Relaxed structures: MgTa on amorphous SiO2

The learned potential PET-MAD made the oxide and the electrode by melting and quenching. DFT then relaxed the atoms toward forces of 0.1 eV/Å.

A periodic stack of oxide and electrode (Mg30O68Si34Ta29), relaxed in r2SCAN:
161
Lattice="10.5 0 0 0 10.5 0 0 0 25.1182" pbc="T T T"
Si 6.568 4.608 0.496
O 8.929 2.328 0.58
Si 3.863 5.653 0.619
O 5.399 9.368 0.785
O 2.978 4.301 0.882
O 7.958 9.574 0.959
Si 4.126 10.388 0.961
O 0.661 5.289 1.123
Si 0.324 6.872 1.055
O 9.204 6.965 1.125
O 5.327 5.337 1.186
O 0.894 2.583 1.357
O 3.327 6.924 1.423
O 2.821 9.518 1.359
Si 1.561 4.056 1.625
O 7.801 4.653 1.55
Si 9.912 2.035 1.825
O 4.29 1.014 2.132
Si 8.424 6.001 2.167
O 1.069 7.741 2.229
Si 2.648 8.158 2.188
O 9.792 0.449 2.264
Si 8.313 10.204 2.408
O 7.37 0.965 2.771
O 7.214 6.792 2.87
O 9.451 2.982 3.055
O 9.593 5.733 3.249
O 1.693 4.104 3.25
O 5.738 2.877 3.45
Si 4.535 1.725 3.569
O 3.415 8.457 3.615
O 8.044 9.13 3.626
Si 6.819 1.761 4.062
O 3.473 5.977 4.082
Si 7.363 7.734 4.174
O 3.135 2.158 4.268
O 5.516 0.859 4.622
Si 1.908 3.173 4.552
Si 4.185 7.399 4.591
Si 9.473 3.003 4.67
O 5.782 7.717 4.733
Si 9.699 5.969 4.837
O 8.065 2.204 5.034
O 0.507 2.448 4.998
O 0.768 6.387 5.165
O 8.495 7.043 5.179
Si 2.341 5.94 5.308
O 9.373 4.462 5.398
O 2.291 4.318 5.721
O 3.307 7.156 6.059
Mg 4.478 1.247 7.597
Mg 2.194 3.829 7.759
Mg 4.057 7.251 8.086
Mg 1.252 0.745 8.277
Mg 8.301 3.472 8.447
Mg 6.58 9.487 8.397
Mg 5.118 4.458 9.217
Mg 10.057 5.81 9.258
Mg 1.672 8.04 9.738
Mg 7.094 6.712 9.905
Ta 3.104 2.349 10.024
Ta 0.465 3.058 9.975
Mg 3.82 9.901 9.989
Mg 8.761 1.042 10.058
Mg 5.947 1.754 10.131
Mg 9.426 8.714 10.111
Ta 2.443 5.123 10.349
Ta 4.187 6.945 10.954
Ta 1.131 0.459 11.102
Ta 7.609 4.029 11.199
Mg 6.439 9.332 11.45
Mg 0.048 5.282 12.086
Ta 4.954 3.883 12.216
Ta 9.813 2.445 12.374
Ta 2.148 3.213 12.402
Ta 4.195 1.078 12.569
Ta 0.96 8.334 12.578
Ta 9.171 10.136 12.662
Mg 8.652 7.289 12.764
Ta 6.997 1.694 12.877
Ta 3.735 8.873 12.917
Ta 5.919 6.44 13.029
Ta 2.901 6.063 13.319
Ta 1.337 0.627 13.82
Ta 8.058 4.271 13.817
Ta 6.722 9.648 14.314
Ta 0.47 3.598 14.524
Ta 9.115 1.453 14.914
Ta 0.171 6.289 14.862
Mg 3.234 2.657 14.98
Ta 5.356 4.788 15.035
Ta 9.688 9.252 15.141
Ta 1.929 8.326 15.159
Ta 4.781 7.615 15.257
Ta 3.996 10.375 15.265
Mg 7.648 6.906 15.581
Mg 6.253 1.932 15.695
Ta 2.681 5.594 16.035
Ta 1.2 0.285 16.381
Mg 8.674 4.117 16.546
Mg 1.131 3.251 17.218
Mg 6.449 9.422 17.333
Mg 4.146 3.2 17.544
Mg 10.323 7.738 17.556
Mg 9.024 0.4 17.657
Mg 3.103 8.504 17.664
Mg 5.391 6.228 17.876
O 7.369 0.111 18.788
Mg 2.365 5.78 18.817
Si 7.664 7.639 19.431
O 9.378 1.309 19.668
O 6.631 6.201 19.718
O 1.721 1.469 19.922
Mg 4.712 8.87 19.871
Si 7.802 0.884 20.116
O 4.367 2.051 20.201
O 6.982 2.269 20.358
Si 0.207 1.51 20.563
O 1.413 5.263 20.551
Si 2.987 1.658 20.956
O 5.431 4.318 21.028
Si 5.609 2.716 21.056
O 7.752 8.056 21.093
Si 6.363 5.636 21.223
O 0.056 3.004 21.255
O 5.526 9.494 21.43
O 7.866 0.099 21.535
O 0.247 0.301 21.609
Si 1.301 3.952 21.641
O 2.588 3.005 21.812
O 3.085 6.775 21.812
O 3.234 0.414 21.945
O 7.764 5.146 21.893
Si 1.566 6.311 21.867
Si 7 9.243 21.937
O 0.616 7.571 22.103
O 5.574 6.696 22.197
O 5.453 2.216 22.6
O 1.258 5.033 22.87
Si 4.195 7.1 22.948
Si 0.234 0.105 23.197
O 7.907 2.35 23.264
Si 8.362 5.382 23.376
O 9.052 6.812 23.437
O 3.877 8.635 23.403
Si 3.212 10.128 23.366
Si 10.259 7.836 23.475
O 9.741 9.37 23.545
O 6.994 8.959 23.59
O 1.64 10.045 23.725
O 10.405 1.583 23.784
Si 6.431 2.121 23.878
O 9.421 4.227 23.868
Si 9.223 2.634 24.137
O 3.96 6.076 24.18
O 7.083 5.465 24.353
O 3.835 0.503 24.596
O 6.496 0.745 24.651
O 0.733 7.48 24.73
O 6.087 3.185 25.047
Si 6.739 9.707 25.003

A periodic stack of oxide and electrode (Mg30O68Si34Ta29), relaxed in r2SCAN:
161
Lattice="10.5 0 0 0 10.5 0 0 0 27.1305" pbc="T T T"
O 6.58 7.163 0.201
O 5.141 4.956 0.404
Si 3.214 8.033 0.501
Si 4.981 3.403 0.806
O 6.477 2.799 0.957
O 9.132 3.518 0.985
Si 0.014 4.39 1.04
O 6.924 9.703 0.992
Si 5.607 6.313 1.152
O 1.333 3.508 1.37
O 4.296 7.228 1.403
O 2.502 9.113 1.451
Si 7.89 2.808 1.766
O 2.331 1.206 2
O 8.298 1.263 2.021
O 3.982 3.301 2.087
O 10.307 5.494 2.207
Si 2.445 2.786 2.289
Si 7.626 10.316 2.305
O 6.438 5.91 2.485
Si 2.214 10.206 2.585
O 8.748 9.244 2.743
O 0.726 9.947 3.127
O 7.559 3.578 3.159
O 6.534 0.006 3.483
Si 7.141 5.058 3.677
Si 10.089 5.964 3.739
Si 10.023 9.071 3.715
O 2.132 3.137 3.84
O 10.431 7.531 3.845
O 3.264 10.094 3.806
O 8.534 5.739 4.173
O 4.59 7.186 4.473
O 0.678 5.196 4.676
O 10.268 1.694 4.837
O 6.017 4.944 4.863
Si 1.912 4.224 5.011
Si 6.369 0.07 5.092
O 9.613 9.641 5.183
Si 3.497 0.011 5.35
Si 4.715 5.784 5.338
O 4.94 0.79 5.424
O 3.323 4.956 5.35
O 6.25 9.022 5.649
Si 9.292 0.641 5.691
O 7.686 0.842 5.702
Si 4.9 8.117 5.803
O 2.213 0.82 5.892
Si 0.904 1.749 6.051
O 3.682 9.114 6.174
O 1.502 3.262 6.311
O 4.996 6.719 6.733
O 10.243 1.01 7.046
Mg 2.852 3.433 8.23
Mg 10.268 7.921 8.223
Mg 7.392 8.615 8.622
Mg 9.342 5.028 8.912
Mg 4.97 6.421 8.967
Mg 9.795 0.833 9.059
Mg 6.134 3.092 9.085
Mg 4.619 9.617 9.537
Mg 1.718 6.222 9.714
Mg 1.599 9.423 10.252
Ta 1.115 3.396 10.725
Ta 3.841 4.29 10.65
Ta 7.375 0.383 10.812
Ta 3.744 1.506 10.77
Ta 8.686 3.031 10.981
Ta 7.164 5.43 10.979
Ta 9.023 8.469 10.969
Ta 6.393 8.157 11.325
Ta 3.613 7.73 11.732
Ta 10.168 0.605 11.821
Ta 9.858 5.57 11.764
Ta 5.998 2.863 11.92
Ta 2.08 5.428 12.529
Ta 5.426 0.269 12.779
Ta 0.4 8.221 12.921
Ta 3.116 2.756 12.977
Mg 5.036 5.479 13.032
Mg 2.482 10.318 13.068
Ta 0.256 3.042 13.283
Ta 8.106 1.683 13.397
Ta 7.959 9.545 13.392
Ta 7.864 4.386 13.621
Ta 8.266 6.957 13.706
Mg 5.496 8.023 14.044
Ta 2.751 7.406 14.317
Ta 10.404 0.47 14.6
Mg 0.178 5.686 14.617
Mg 5.515 2.57 14.934
Mg 3.016 4.622 15.28
Ta 2.42 1.559 15.608
Ta 9.772 8.435 15.601
Mg 9.204 2.933 15.791
Ta 6.224 5.435 15.763
Ta 1.866 9.446 15.83
Mg 4.785 10.213 15.751
Mg 7.795 0.294 16.177
Ta 7.156 7.907 16.387
Ta 8.699 5.778 16.655
Mg 4.223 7.441 16.895
Mg 1.227 6.747 17.076
Mg 0.905 3.75 17.271
Mg 0.089 0.541 17.476
Mg 4.192 3.409 17.666
Mg 7.198 3.27 17.799
Mg 3.231 0.394 18.229
Mg 9.122 8.132 18.442
Mg 6.514 6.106 18.587
Mg 6.113 9.656 18.684
O 10.326 7.362 19.945
Mg 5.495 1.879 20.067
O 0.707 1.907 20.668
O 0.133 4.679 20.822
O 1.537 9.677 21.048
Si 0.451 8.433 21.117
Si 10.115 6.174 21.154
Si 0.035 3.183 21.462
Si 1.352 0.723 21.634
O 8.981 2.817 21.648
O 9.549 9.127 21.572
O 8.621 6.142 21.807
O 0.636 7.103 22.105
O 6.381 2.538 22.157
O 2.641 1.497 22.294
Si 7.925 2.023 22.542
O 3.466 6.784 22.469
O 8.091 0.445 22.613
O 6.272 7.308 22.602
O 0.263 0.525 22.853
O 0.797 3.268 22.911
O 3.236 4.169 22.904
Si 9.436 10.093 22.851
Si 7.526 6.334 22.994
Si 2.334 2.839 23.206
O 6.781 4.943 23.329
Si 4.793 7.351 23.278
Si 6.435 3.42 23.61
Si 3.224 5.623 23.641
O 4.509 8.836 23.835
O 7.82 2.662 24.056
O 9.374 9.294 24.221
O 8.275 6.891 24.318
O 4.58 6.167 24.438
O 5.199 3.117 24.556
O 2.67 2.404 24.729
O 2.008 5.61 24.71
O 4.565 0.589 25.129
Si 9.246 7.946 25.08
Si 4.156 2.124 25.306
O 0.196 7.326 25.326
Si 4.807 9.51 25.27
O 6.349 9.209 25.642
Si 1.185 6.238 25.966
O 3.883 8.861 26.418
O 8.66 8.395 26.519
O 4.181 2.541 26.844
O 0.314 5.112 26.751
Si 7.123 8.624 26.935
O 2.165 6.964 27.028

A periodic stack of oxide and electrode (Mg30O68Si34Ta29), relaxed in r2SCAN:
161
Lattice="10.5 0 0 0 10.5 0 0 0 27.8461" pbc="T T T"
O 4.782 1.503 0.034
Si 9.224 7.486 1.066
O 7.818 8.293 1.093
Si 6.373 8.994 1.159
O 2.92 0.254 1.281
Si 5.473 1.476 1.501
O 6.319 0.086 1.603
O 10.25 8.539 1.697
O 6.101 2.976 1.852
O 9.488 6.11 1.903
O 5.586 8.062 2.192
O 0.662 0.31 2.271
Si 2.186 0.715 2.682
O 4.337 1.749 2.72
O 1.582 5.957 2.706
Si 10.245 9.648 2.847
O 3.867 4.488 2.904
Si 4.936 3.279 3.016
Si 0.017 5.672 3.118
O 1.796 2.18 3.321
O 8.792 10.246 3.308
O 10.454 4.085 3.419
Si 2.917 5.673 3.591
O 3.801 7.023 3.655
Si 5.305 7.576 3.676
O 2.821 10.25 3.837
Si 0.569 2.82 4.223
O 0.412 9.06 4.19
O 6.282 6.437 4.33
O 10.063 6.476 4.429
O 9.736 1.903 4.468
O 5.655 3.369 4.45
O 5.558 8.862 4.646
Si 8.723 0.653 4.673
O 7.144 0.954 4.977
O 2.455 5.358 5.097
Si 3.046 10.305 5.436
O 4.301 0.893 5.572
O 1.304 3.142 5.642
Si 0.241 9.447 5.753
Si 6.71 6.377 5.917
O 9.361 10.306 5.913
Si 5.885 0.906 6.009
Si 5.428 3.67 6.013
Si 9.812 6.657 6.032
O 1.544 10.411 6.109
O 8.187 6.902 6.155
Si 5.224 8.778 6.243
O 3.623 9.01 6.266
O 3.894 3.752 6.416
Si 2.281 4.297 6.372
O 6.394 4.878 6.454
O 0.066 8.046 6.523
O 6.02 2.334 6.835
O 5.7 7.349 6.781
O 10.229 5.423 6.889
O 6.018 10.051 6.935
Mg 0.315 4.6 8.456
Mg 6.055 2.7 8.876
Mg 1.119 1.521 8.955
Mg 3.263 4.581 9.159
Mg 6.137 10.288 9.689
Mg 3.074 9.509 9.854
Mg 9.193 2.799 10.307
Mg 7.105 5.075 10.43
Mg 0.234 9.387 10.486
Mg 3.568 1.679 10.831
Mg 5.01 7.43 10.912
Mg 7.927 8.202 11.082
Mg 2.012 6.952 11.187
Mg 6.245 2.487 11.788
Mg 9.716 5.894 11.755
Mg 1.453 3.987 11.947
Mg 8.456 0.387 11.986
Mg 4.272 4.768 12.201
Mg 0.795 1.222 12.493
Ta 5.281 9.952 12.509
Ta 6.854 6.348 13.039
Ta 2.655 9.479 12.982
Ta 8.698 3.27 13.242
Ta 10.343 8.568 13.275
Ta 3.952 1.721 13.724
Ta 4.291 7.244 13.848
Ta 1.47 6.343 13.973
Ta 7.514 8.86 14.039
Ta 6.713 1.158 14.213
Ta 6.054 4.22 14.59
Ta 9.054 5.742 14.59
Ta 0.546 3.285 14.719
Ta 9.602 0.557 14.81
Ta 3.202 4.223 14.973
Ta 1.938 0.871 15.344
Ta 4.792 9.609 15.313
Ta 2.013 8.541 15.515
Ta 8.104 2.838 15.845
Ta 6.652 6.986 15.841
Ta 9.608 8.088 15.786
Ta 5.063 2.023 16.296
Ta 3.682 6.545 16.453
Ta 7.505 10.262 16.465
Ta 0.995 5.381 16.559
Ta 10.297 2.51 17.217
Ta 2.411 2.897 17.317
Ta 5.79 4.808 17.301
Ta 8.642 5.16 17.277
Mg 0.065 10.196 17.49
Mg 3.27 10.419 17.798
Mg 1.081 7.621 18.266
Mg 8.51 7.948 18.438
Mg 5.627 8.217 18.35
Mg 7.596 2.465 18.578
Mg 3.209 5.246 18.96
Mg 4.613 2.601 19.201
Mg 0.13 4.561 19.266
Mg 1.125 1.54 19.715
Mg 7.173 5.307 19.804
O 7.313 8.694 19.921
Si 0.33 8.651 20.617
O 0.364 10.341 21.087
O 7.034 6.679 21.439
Si 7.807 8.221 21.364
O 1.707 8.217 21.492
O 9.437 8.163 21.477
O 2.645 5.771 21.935
O 4.421 7.587 21.912
O 5.157 5.02 22.157
O 0.811 1.994 22.33
Si 5.652 6.565 22.32
Si 2.806 7.375 22.26
Si 0.391 0.424 22.592
O 3.081 3.309 22.608
Si 3.665 4.794 22.763
O 7.243 8.871 22.783
Si 1.666 2.968 23.323
O 9.589 0.21 23.592
O 0.86 4.323 23.746
O 1.384 10.212 23.703
O 6.054 6.851 23.855
O 2.591 7.553 23.863
Si 6.763 8.267 24.232
O 3.761 5.284 24.316
O 2.022 2.203 24.684
Si 0.126 10.15 24.785
O 5.647 9.169 25.002
O 9.82 5.968 25.137
Si 3.046 6.557 25.063
O 7.973 7.91 25.241
Si 0.566 4.927 25.253
O 10.406 8.672 25.368
O 1.786 5.854 25.811
Si 9.423 7.428 25.768
O 0.214 0.795 25.944
Si 1.166 2.122 26.057
O 3.93 7.443 26.089
O 0.399 3.573 26.186
Si 4.68 8.884 26.296
O 3.571 10.059 26.574
O 2.239 1.852 27.215
O 9.506 7.205 27.352
O 5.649 8.834 27.577
Si 3.349 0.761 27.661
